Relaxed surfaces of IrCu (P-3m1)

Miller indices refer to the conventional cell with roughly a = 2.7 Å, c = 37.9 Å. A slab's termination, or an adsorbate's site, needn't be the most stable one. Unless it was free, the lattice is the bulk crystal's, which may come from another functional.

A (0001) slab (9 Cu and 9 Ir atoms), relaxed in r2SCAN with the first 14 atoms held:
18
Lattice="2.6839 0 0 -1.342 2.3243 0 0 0 50.2062" pbc="T T F"
Cu 0 0 11.1
Cu 0 1.55 13.069
Cu 1.342 0.775 15.039
Cu 0 0 17.012
Cu 0 1.55 18.979
Ir 1.342 0.775 21.111
Ir 0 0 23.327
Ir 0 1.55 25.557
Ir 1.342 0.775 27.794
Ir 0 0 30.029
Ir 0 1.55 32.264
Ir 1.342 0.775 34.501
Ir 0 0 36.731
Ir 0 1.55 38.947
Cu 0 1.55 7.198
Cu 1.342 0.775 9.13
Cu 1.342 0.775 41.079
Cu 0 0 43.005

A (0001) slab with H added as an adsorbate (36 Cu, 1 H and 36 Ir atoms), relaxed in r2SCAN with the first 64 atoms held:
73
Lattice="5.3678 0 0 -2.6839 4.6487 0 0 0 50.2062" pbc="T T F"
Cu 0 0 5.951
Cu 2.684 0 5.951
Cu -1.342 2.324 5.951
Cu 1.342 2.324 5.951
Cu 1.342 0.775 7.877
Cu 4.026 0.775 7.877
Cu 0 3.099 7.877
Cu 2.684 3.099 7.877
Ir 0 1.55 10.01
Ir 2.684 1.55 10.01
Ir -1.342 3.874 10.01
Ir 1.342 3.874 10.01
Ir 0 0 12.225
Ir 2.684 0 12.225
Ir -1.342 2.324 12.225
Ir 1.342 2.324 12.225
Ir 1.342 0.775 14.455
Ir 4.026 0.775 14.455
Ir 0 3.099 14.455
Ir 2.684 3.099 14.455
Ir 0 1.55 16.692
Ir 2.684 1.55 16.692
Ir -1.342 3.874 16.692
Ir 1.342 3.874 16.692
Ir 0 0 18.927
Ir 2.684 0 18.927
Ir -1.342 2.324 18.927
Ir 1.342 2.324 18.927
Ir 1.342 0.775 21.163
Ir 4.026 0.775 21.163
Ir 0 3.099 21.163
Ir 2.684 3.099 21.163
Ir 0 1.55 23.4
Ir 2.684 1.55 23.4
Ir -1.342 3.874 23.4
Ir 1.342 3.874 23.4
Ir 0 0 25.629
Ir 2.684 0 25.629
Ir -1.342 2.324 25.629
Ir 1.342 2.324 25.629
Ir 1.342 0.775 27.845
Ir 4.026 0.775 27.845
Ir 0 3.099 27.845
Ir 2.684 3.099 27.845
Cu 0 1.55 29.977
Cu 2.684 1.55 29.977
Cu -1.342 3.874 29.977
Cu 1.342 3.874 29.977
Cu 0 0 31.945
Cu 2.684 0 31.945
Cu -1.342 2.324 31.945
Cu 1.342 2.324 31.945
Cu 1.342 0.775 33.917
Cu 4.026 0.775 33.917
Cu 0 3.099 33.917
Cu 2.684 3.099 33.917
Cu 0 1.55 35.887
Cu 2.684 1.55 35.887
Cu -1.342 3.874 35.887
Cu 1.342 3.874 35.887
Cu 0 0 37.857
Cu 2.684 0 37.857
Cu -1.342 2.324 37.857
Cu 1.342 2.324 37.857
Cu 1.35 0.779 39.805
Cu 4.018 0.78 39.806
Cu 2.684 3.09 39.806
Cu 0.001 3.1 39.881
Cu 2.684 1.549 41.728
Cu 0 1.539 41.79
Cu -1.351 3.879 41.79
Cu 1.35 3.879 41.791
H 2.681 4.647 42.581

A (0001) slab with H added as an adsorbate (36 Cu, 1 H and 36 Ir atoms), relaxed in r2SCAN with the first 64 atoms held:
73
Lattice="5.3678 0 0 -2.6839 4.6487 0 0 0 50.2062" pbc="T T F"
Cu 0 0 5.951
Cu 2.684 0 5.951
Cu -1.342 2.324 5.951
Cu 1.342 2.324 5.951
Cu 1.342 0.775 7.877
Cu 4.026 0.775 7.877
Cu 0 3.099 7.877
Cu 2.684 3.099 7.877
Ir 0 1.55 10.01
Ir 2.684 1.55 10.01
Ir -1.342 3.874 10.01
Ir 1.342 3.874 10.01
Ir 0 0 12.225
Ir 2.684 0 12.225
Ir -1.342 2.324 12.225
Ir 1.342 2.324 12.225
Ir 1.342 0.775 14.455
Ir 4.026 0.775 14.455
Ir 0 3.099 14.455
Ir 2.684 3.099 14.455
Ir 0 1.55 16.692
Ir 2.684 1.55 16.692
Ir -1.342 3.874 16.692
Ir 1.342 3.874 16.692
Ir 0 0 18.927
Ir 2.684 0 18.927
Ir -1.342 2.324 18.927
Ir 1.342 2.324 18.927
Ir 1.342 0.775 21.163
Ir 4.026 0.775 21.163
Ir 0 3.099 21.163
Ir 2.684 3.099 21.163
Ir 0 1.55 23.4
Ir 2.684 1.55 23.4
Ir -1.342 3.874 23.4
Ir 1.342 3.874 23.4
Ir 0 0 25.629
Ir 2.684 0 25.629
Ir -1.342 2.324 25.629
Ir 1.342 2.324 25.629
Ir 1.342 0.775 27.845
Ir 4.026 0.775 27.845
Ir 0 3.099 27.845
Ir 2.684 3.099 27.845
Cu 0 1.55 29.977
Cu 2.684 1.55 29.977
Cu -1.342 3.874 29.977
Cu 1.342 3.874 29.977
Cu 0 0 31.945
Cu 2.684 0 31.945
Cu -1.342 2.324 31.945
Cu 1.342 2.324 31.945
Cu 1.342 0.775 33.917
Cu 4.026 0.775 33.917
Cu 0 3.099 33.917
Cu 2.684 3.099 33.917
Cu 0 1.55 35.887
Cu 2.684 1.55 35.887
Cu -1.342 3.874 35.887
Cu 1.342 3.874 35.887
Cu 0 0 37.857
Cu 2.684 0 37.857
Cu -1.342 2.324 37.857
Cu 1.342 2.324 37.857
Cu 1.342 0.775 39.773
Cu 4.026 0.786 39.833
Cu -0.01 3.093 39.833
Cu 2.694 3.093 39.833
Cu 1.342 3.874 41.738
Cu 0.014 1.541 41.783
Cu 2.67 1.541 41.783
Cu -1.342 3.89 41.783
H 1.342 0.775 42.59

A (0001) slab with H added as an adsorbate (36 Cu, 1 H and 36 Ir atoms), relaxed in r2SCAN with the first 64 atoms held:
73
Lattice="5.3678 0 0 -2.6839 4.6487 0 0 0 50.2062" pbc="T T F"
Cu 0 1.55 5.948
Cu 2.684 1.55 5.948
Cu -1.342 3.874 5.948
Cu 1.342 3.874 5.948
Cu 1.342 0.775 7.88
Cu 4.026 0.775 7.88
Cu 0 3.099 7.88
Cu 2.684 3.099 7.88
Cu 0 0 9.85
Cu 2.684 0 9.85
Cu -1.342 2.324 9.85
Cu 1.342 2.324 9.85
Cu 0 1.55 11.819
Cu 2.684 1.55 11.819
Cu -1.342 3.874 11.819
Cu 1.342 3.874 11.819
Cu 1.342 0.775 13.789
Cu 4.026 0.775 13.789
Cu 0 3.099 13.789
Cu 2.684 3.099 13.789
Cu 0 0 15.762
Cu 2.684 0 15.762
Cu -1.342 2.324 15.762
Cu 1.342 2.324 15.762
Cu 0 1.55 17.729
Cu 2.684 1.55 17.729
Cu -1.342 3.874 17.729
Cu 1.342 3.874 17.729
Ir 1.342 0.775 19.861
Ir 4.026 0.775 19.861
Ir 0 3.099 19.861
Ir 2.684 3.099 19.861
Ir 0 0 22.077
Ir 2.684 0 22.077
Ir -1.342 2.324 22.077
Ir 1.342 2.324 22.077
Ir 0 1.55 24.307
Ir 2.684 1.55 24.307
Ir -1.342 3.874 24.307
Ir 1.342 3.874 24.307
Ir 1.342 0.775 26.544
Ir 4.026 0.775 26.544
Ir 0 3.099 26.544
Ir 2.684 3.099 26.544
Ir 0 0 28.779
Ir 2.684 0 28.779
Ir -1.342 2.324 28.779
Ir 1.342 2.324 28.779
Ir 0 1.55 31.014
Ir 2.684 1.55 31.014
Ir -1.342 3.874 31.014
Ir 1.342 3.874 31.014
Ir 1.342 0.775 33.251
Ir 4.026 0.775 33.251
Ir 0 3.099 33.251
Ir 2.684 3.099 33.251
Ir 0 0 35.481
Ir 2.684 0 35.481
Ir -1.342 2.324 35.481
Ir 1.342 2.324 35.481
Ir 0 1.55 37.697
Ir 2.684 1.55 37.697
Ir -1.342 3.874 37.697
Ir 1.342 3.874 37.697
Cu 1.34 0.779 39.806
Cu 0.003 3.096 39.806
Cu 2.678 3.096 39.806
Cu 4.024 0.774 39.881
Cu 1.339 2.323 41.717
Cu -1.345 2.349 41.787
Cu -2.664 4.634 41.787
Cu -0.027 4.633 41.788
H -1.345 3.872 42.642

A (0001) slab with H added as an adsorbate (36 Cu, 1 H and 36 Ir atoms), relaxed in r2SCAN with the first 64 atoms held:
73
Lattice="5.3678 0 0 -2.6839 4.6487 0 0 0 50.2062" pbc="T T F"
Cu 0 1.55 5.948
Cu 2.684 1.55 5.948
Cu -1.342 3.874 5.948
Cu 1.342 3.874 5.948
Cu 1.342 0.775 7.88
Cu 4.026 0.775 7.88
Cu 0 3.099 7.88
Cu 2.684 3.099 7.88
Cu 0 0 9.85
Cu 2.684 0 9.85
Cu -1.342 2.324 9.85
Cu 1.342 2.324 9.85
Cu 0 1.55 11.819
Cu 2.684 1.55 11.819
Cu -1.342 3.874 11.819
Cu 1.342 3.874 11.819
Cu 1.342 0.775 13.789
Cu 4.026 0.775 13.789
Cu 0 3.099 13.789
Cu 2.684 3.099 13.789
Cu 0 0 15.762
Cu 2.684 0 15.762
Cu -1.342 2.324 15.762
Cu 1.342 2.324 15.762
Cu 0 1.55 17.729
Cu 2.684 1.55 17.729
Cu -1.342 3.874 17.729
Cu 1.342 3.874 17.729
Ir 1.342 0.775 19.861
Ir 4.026 0.775 19.861
Ir 0 3.099 19.861
Ir 2.684 3.099 19.861
Ir 0 0 22.077
Ir 2.684 0 22.077
Ir -1.342 2.324 22.077
Ir 1.342 2.324 22.077
Ir 0 1.55 24.307
Ir 2.684 1.55 24.307
Ir -1.342 3.874 24.307
Ir 1.342 3.874 24.307
Ir 1.342 0.775 26.544
Ir 4.026 0.775 26.544
Ir 0 3.099 26.544
Ir 2.684 3.099 26.544
Ir 0 0 28.779
Ir 2.684 0 28.779
Ir -1.342 2.324 28.779
Ir 1.342 2.324 28.779
Ir 0 1.55 31.014
Ir 2.684 1.55 31.014
Ir -1.342 3.874 31.014
Ir 1.342 3.874 31.014
Ir 1.342 0.775 33.251
Ir 4.026 0.775 33.251
Ir 0 3.099 33.251
Ir 2.684 3.099 33.251
Ir 0 0 35.481
Ir 2.684 0 35.481
Ir -1.342 2.324 35.481
Ir 1.342 2.324 35.481
Ir 0 1.55 37.697
Ir 2.684 1.55 37.697
Ir -1.342 3.874 37.697
Ir 1.342 3.874 37.697
Cu 1.329 0.767 39.822
Cu 4.039 0.767 39.822
Cu 0 3.099 39.831
Cu 2.684 3.114 39.822
Cu 0 0 41.812
Cu 2.684 0.006 41.751
Cu 1.348 2.321 41.751
Cu 4.02 2.321 41.751
H 0 0 43.317

A (0001) slab with CO added as an adsorbate (1 C, 36 Cu, 36 Ir and 1 O atoms), relaxed in r2SCAN with the first 64 atoms held:
74
Lattice="5.3678 0 0 -2.6839 4.6487 0 0 0 50.2062" pbc="T T F"
Cu 0 0 5.951
Cu 2.684 0 5.951
Cu -1.342 2.324 5.951
Cu 1.342 2.324 5.951
Cu 1.342 0.775 7.877
Cu 4.026 0.775 7.877
Cu 0 3.099 7.877
Cu 2.684 3.099 7.877
Ir 0 1.55 10.01
Ir 2.684 1.55 10.01
Ir -1.342 3.874 10.01
Ir 1.342 3.874 10.01
Ir 0 0 12.225
Ir 2.684 0 12.225
Ir -1.342 2.324 12.225
Ir 1.342 2.324 12.225
Ir 1.342 0.775 14.455
Ir 4.026 0.775 14.455
Ir 0 3.099 14.455
Ir 2.684 3.099 14.455
Ir 0 1.55 16.692
Ir 2.684 1.55 16.692
Ir -1.342 3.874 16.692
Ir 1.342 3.874 16.692
Ir 0 0 18.927
Ir 2.684 0 18.927
Ir -1.342 2.324 18.927
Ir 1.342 2.324 18.927
Ir 1.342 0.775 21.163
Ir 4.026 0.775 21.163
Ir 0 3.099 21.163
Ir 2.684 3.099 21.163
Ir 0 1.55 23.4
Ir 2.684 1.55 23.4
Ir -1.342 3.874 23.4
Ir 1.342 3.874 23.4
Ir 0 0 25.629
Ir 2.684 0 25.629
Ir -1.342 2.324 25.629
Ir 1.342 2.324 25.629
Ir 1.342 0.775 27.845
Ir 4.026 0.775 27.845
Ir 0 3.099 27.845
Ir 2.684 3.099 27.845
Cu 0 1.55 29.977
Cu 2.684 1.55 29.977
Cu -1.342 3.874 29.977
Cu 1.342 3.874 29.977
Cu 0 0 31.945
Cu 2.684 0 31.945
Cu -1.342 2.324 31.945
Cu 1.342 2.324 31.945
Cu 1.342 0.775 33.917
Cu 4.026 0.775 33.917
Cu 0 3.099 33.917
Cu 2.684 3.099 33.917
Cu 0 1.55 35.887
Cu 2.684 1.55 35.887
Cu -1.342 3.874 35.887
Cu 1.342 3.874 35.887
Cu 0 0 37.857
Cu 2.684 0 37.857
Cu -1.342 2.324 37.857
Cu 1.342 2.324 37.857
Cu 1.34 0.773 39.801
Cu 4.028 0.773 39.801
Cu 2.684 3.101 39.801
Cu 0 3.098 39.879
Cu 2.684 1.548 41.711
Cu 0 1.547 41.814
Cu -1.343 3.872 41.814
Cu 1.343 3.872 41.814
C 0 0.001 43.142
O 2.684 4.646 44.309

A (0001) slab with CO added as an adsorbate (1 C, 36 Cu, 36 Ir and 1 O atoms), relaxed in r2SCAN with the first 64 atoms held:
74
Lattice="5.3678 0 0 -2.6839 4.6487 0 0 0 50.2062" pbc="T T F"
Cu 0 0 5.951
Cu 2.684 0 5.951
Cu -1.342 2.324 5.951
Cu 1.342 2.324 5.951
Cu 1.342 0.775 7.877
Cu 4.026 0.775 7.877
Cu 0 3.099 7.877
Cu 2.684 3.099 7.877
Ir 0 1.55 10.01
Ir 2.684 1.55 10.01
Ir -1.342 3.874 10.01
Ir 1.342 3.874 10.01
Ir 0 0 12.225
Ir 2.684 0 12.225
Ir -1.342 2.324 12.225
Ir 1.342 2.324 12.225
Ir 1.342 0.775 14.455
Ir 4.026 0.775 14.455
Ir 0 3.099 14.455
Ir 2.684 3.099 14.455
Ir 0 1.55 16.692
Ir 2.684 1.55 16.692
Ir -1.342 3.874 16.692
Ir 1.342 3.874 16.692
Ir 0 0 18.927
Ir 2.684 0 18.927
Ir -1.342 2.324 18.927
Ir 1.342 2.324 18.927
Ir 1.342 0.775 21.163
Ir 4.026 0.775 21.163
Ir 0 3.099 21.163
Ir 2.684 3.099 21.163
Ir 0 1.55 23.4
Ir 2.684 1.55 23.4
Ir -1.342 3.874 23.4
Ir 1.342 3.874 23.4
Ir 0 0 25.629
Ir 2.684 0 25.629
Ir -1.342 2.324 25.629
Ir 1.342 2.324 25.629
Ir 1.342 0.775 27.845
Ir 4.026 0.775 27.845
Ir 0 3.099 27.845
Ir 2.684 3.099 27.845
Cu 0 1.55 29.977
Cu 2.684 1.55 29.977
Cu -1.342 3.874 29.977
Cu 1.342 3.874 29.977
Cu 0 0 31.945
Cu 2.684 0 31.945
Cu -1.342 2.324 31.945
Cu 1.342 2.324 31.945
Cu 1.342 0.775 33.917
Cu 4.026 0.775 33.917
Cu 0 3.099 33.917
Cu 2.684 3.099 33.917
Cu 0 1.55 35.887
Cu 2.684 1.55 35.887
Cu -1.342 3.874 35.887
Cu 1.342 3.874 35.887
Cu 0 0 37.857
Cu 2.684 0 37.857
Cu -1.342 2.324 37.857
Cu 1.342 2.324 37.857
Cu 1.342 0.775 39.77
Cu 4.025 0.788 39.838
Cu -0.011 3.093 39.839
Cu 2.695 3.092 39.838
Cu 1.342 3.874 41.737
Cu -0.002 1.549 41.803
Cu 2.68 1.547 41.806
Cu -1.343 3.873 41.803
C 1.336 0.772 43.132
O 1.325 0.765 44.299

A (0001) slab with CO added as an adsorbate (1 C, 36 Cu, 36 Ir and 1 O atoms), relaxed in r2SCAN with the first 64 atoms held:
74
Lattice="5.3678 0 0 -2.6839 4.6487 0 0 0 50.2062" pbc="T T F"
Cu 0 1.55 5.948
Cu 2.684 1.55 5.948
Cu -1.342 3.874 5.948
Cu 1.342 3.874 5.948
Cu 1.342 0.775 7.88
Cu 4.026 0.775 7.88
Cu 0 3.099 7.88
Cu 2.684 3.099 7.88
Cu 0 0 9.85
Cu 2.684 0 9.85
Cu -1.342 2.324 9.85
Cu 1.342 2.324 9.85
Cu 0 1.55 11.819
Cu 2.684 1.55 11.819
Cu -1.342 3.874 11.819
Cu 1.342 3.874 11.819
Cu 1.342 0.775 13.789
Cu 4.026 0.775 13.789
Cu 0 3.099 13.789
Cu 2.684 3.099 13.789
Cu 0 0 15.762
Cu 2.684 0 15.762
Cu -1.342 2.324 15.762
Cu 1.342 2.324 15.762
Cu 0 1.55 17.729
Cu 2.684 1.55 17.729
Cu -1.342 3.874 17.729
Cu 1.342 3.874 17.729
Ir 1.342 0.775 19.861
Ir 4.026 0.775 19.861
Ir 0 3.099 19.861
Ir 2.684 3.099 19.861
Ir 0 0 22.077
Ir 2.684 0 22.077
Ir -1.342 2.324 22.077
Ir 1.342 2.324 22.077
Ir 0 1.55 24.307
Ir 2.684 1.55 24.307
Ir -1.342 3.874 24.307
Ir 1.342 3.874 24.307
Ir 1.342 0.775 26.544
Ir 4.026 0.775 26.544
Ir 0 3.099 26.544
Ir 2.684 3.099 26.544
Ir 0 0 28.779
Ir 2.684 0 28.779
Ir -1.342 2.324 28.779
Ir 1.342 2.324 28.779
Ir 0 1.55 31.014
Ir 2.684 1.55 31.014
Ir -1.342 3.874 31.014
Ir 1.342 3.874 31.014
Ir 1.342 0.775 33.251
Ir 4.026 0.775 33.251
Ir 0 3.099 33.251
Ir 2.684 3.099 33.251
Ir 0 0 35.481
Ir 2.684 0 35.481
Ir -1.342 2.324 35.481
Ir 1.342 2.324 35.481
Ir 0 1.55 37.697
Ir 2.684 1.55 37.697
Ir -1.342 3.874 37.697
Ir 1.342 3.874 37.697
Cu 1.343 0.768 39.81
Cu -0.006 3.104 39.81
Cu 2.693 3.104 39.812
Cu 4.026 0.775 39.881
Cu 1.347 2.327 41.709
Cu -1.339 2.341 41.815
Cu -2.668 4.643 41.815
Cu -0.011 4.642 41.816
C -1.326 3.883 43.178
O -1.337 3.877 44.344

A (0001) slab with CO added as an adsorbate (1 C, 36 Cu, 36 Ir and 1 O atoms), relaxed in r2SCAN with the first 64 atoms held:
74
Lattice="5.3678 0 0 -2.6839 4.6487 0 0 0 50.2062" pbc="T T F"
Cu 0 1.55 5.948
Cu 2.684 1.55 5.948
Cu -1.342 3.874 5.948
Cu 1.342 3.874 5.948
Cu 1.342 0.775 7.88
Cu 4.026 0.775 7.88
Cu 0 3.099 7.88
Cu 2.684 3.099 7.88
Cu 0 0 9.85
Cu 2.684 0 9.85
Cu -1.342 2.324 9.85
Cu 1.342 2.324 9.85
Cu 0 1.55 11.819
Cu 2.684 1.55 11.819
Cu -1.342 3.874 11.819
Cu 1.342 3.874 11.819
Cu 1.342 0.775 13.789
Cu 4.026 0.775 13.789
Cu 0 3.099 13.789
Cu 2.684 3.099 13.789
Cu 0 0 15.762
Cu 2.684 0 15.762
Cu -1.342 2.324 15.762
Cu 1.342 2.324 15.762
Cu 0 1.55 17.729
Cu 2.684 1.55 17.729
Cu -1.342 3.874 17.729
Cu 1.342 3.874 17.729
Ir 1.342 0.775 19.861
Ir 4.026 0.775 19.861
Ir 0 3.099 19.861
Ir 2.684 3.099 19.861
Ir 0 0 22.077
Ir 2.684 0 22.077
Ir -1.342 2.324 22.077
Ir 1.342 2.324 22.077
Ir 0 1.55 24.307
Ir 2.684 1.55 24.307
Ir -1.342 3.874 24.307
Ir 1.342 3.874 24.307
Ir 1.342 0.775 26.544
Ir 4.026 0.775 26.544
Ir 0 3.099 26.544
Ir 2.684 3.099 26.544
Ir 0 0 28.779
Ir 2.684 0 28.779
Ir -1.342 2.324 28.779
Ir 1.342 2.324 28.779
Ir 0 1.55 31.014
Ir 2.684 1.55 31.014
Ir -1.342 3.874 31.014
Ir 1.342 3.874 31.014
Ir 1.342 0.775 33.251
Ir 4.026 0.775 33.251
Ir 0 3.099 33.251
Ir 2.684 3.099 33.251
Ir 0 0 35.481
Ir 2.684 0 35.481
Ir -1.342 2.324 35.481
Ir 1.342 2.324 35.481
Ir 0 1.55 37.697
Ir 2.684 1.55 37.697
Ir -1.342 3.874 37.697
Ir 1.342 3.874 37.697
Cu 1.342 0.809 39.829
Cu 4.025 0.774 39.82
Cu 0.029 3.082 39.829
Cu 2.655 3.083 39.829
Cu 0.001 0 41.718
Cu -1.341 2.325 41.718
Cu -0.002 4.647 41.717
Cu 1.343 2.325 41.867
C 1.349 2.328 43.697
O 1.355 2.332 44.837
